Relaxed structures: InP/In0.625Ga0.375P on InP(001)

Each layer is strained to the substrate's lattice, and an alloy is one quasirandom cell.

A superlattice of the two layers (Ga7In41P48), relaxed in r2SCAN:
96
Lattice="8.3226 0 0 0 8.3226 0 0 0 34.2729" pbc="T T T"
In 0.013 0 0.785
In 4.151 0 0.835
In 0.014 4.161 0.829
In 4.151 4.161 0.844
P 2.069 0 2.288
P 6.256 0 2.263
P 2.078 4.161 2.306
P 6.248 4.161 2.28
In 6.247 2.076 3.738
In 6.247 6.246 3.738
In 2.077 2.076 3.756
In 2.077 6.247 3.756
P 4.167 2.079 5.205
P 8.319 2.08 5.212
P 4.167 6.244 5.205
P 8.319 6.243 5.212
In 4.164 0 6.67
In 8.321 0 6.672
In 4.165 4.161 6.669
In 8.321 4.161 6.672
P 2.081 0 8.128
P 6.243 0 8.132
P 2.081 4.161 8.133
P 6.244 4.161 8.137
In 2.078 2.077 9.594
In 6.246 2.078 9.595
In 2.078 6.245 9.594
In 6.246 6.245 9.595
P 4.162 2.077 11.049
P 4.162 6.246 11.049
P 0.001 2.069 11.064
P 0.001 6.253 11.064
In 4.163 0 12.513
In 4.163 4.161 12.501
In 8.322 4.161 12.508
In -0.001 0 12.552
P 2.102 0 13.998
P 6.222 0 14.004
P 2.084 4.161 13.956
P 6.24 4.161 13.963
In 2.103 2.1 15.437
In 6.221 2.1 15.447
In 2.103 6.223 15.437
In 6.221 6.223 15.447
P 0.006 2.078 16.864
P 4.156 2.177 16.945
P 4.156 6.146 16.945
P 0.006 6.245 16.864
In 0.01 0 18.32
In 4.152 0 18.315
In 0.011 4.161 18.309
Ga 4.156 4.161 18.28
P 6.124 4.161 19.622
P 2.203 4.161 19.659
P 2.083 0 19.79
P 6.241 0 19.753
In 6.201 2.122 21.142
In 6.201 6.201 21.142
In 2.126 2.122 21.193
In 2.126 6.201 21.193
P 8.3 2.194 22.573
P 8.3 6.129 22.573
P 4.189 2.08 22.692
P 4.189 6.243 22.692
Ga 4.201 0 23.943
In 8.277 0 23.917
Ga 4.194 4.161 23.922
Ga 8.281 4.161 23.901
P 2.075 4.161 25.072
P 2.187 0 25.185
P 6.237 4.161 25.239
P 6.128 0 25.351
In 2.116 2.121 26.565
Ga 6.202 2.121 26.569
In 2.116 6.201 26.565
Ga 6.202 6.202 26.569
P 8.216 2.082 27.842
P 8.216 6.241 27.842
P 4.265 2.197 27.968
P 4.265 6.125 27.968
In 4.207 0 29.307
In 8.274 0 29.298
Ga 4.215 4.161 29.331
In 8.281 4.161 29.301
P 2.182 4.161 30.616
P 2.078 0 30.698
P 6.15 4.161 30.72
P 6.243 0 30.805
In 2.104 2.103 32.136
In 2.104 6.22 32.136
In 6.224 2.103 32.212
In 6.224 6.219 32.212
P 0.023 2.102 33.612
P 0.023 6.221 33.612
P 4.142 2.084 33.656
P 4.142 6.238 33.656
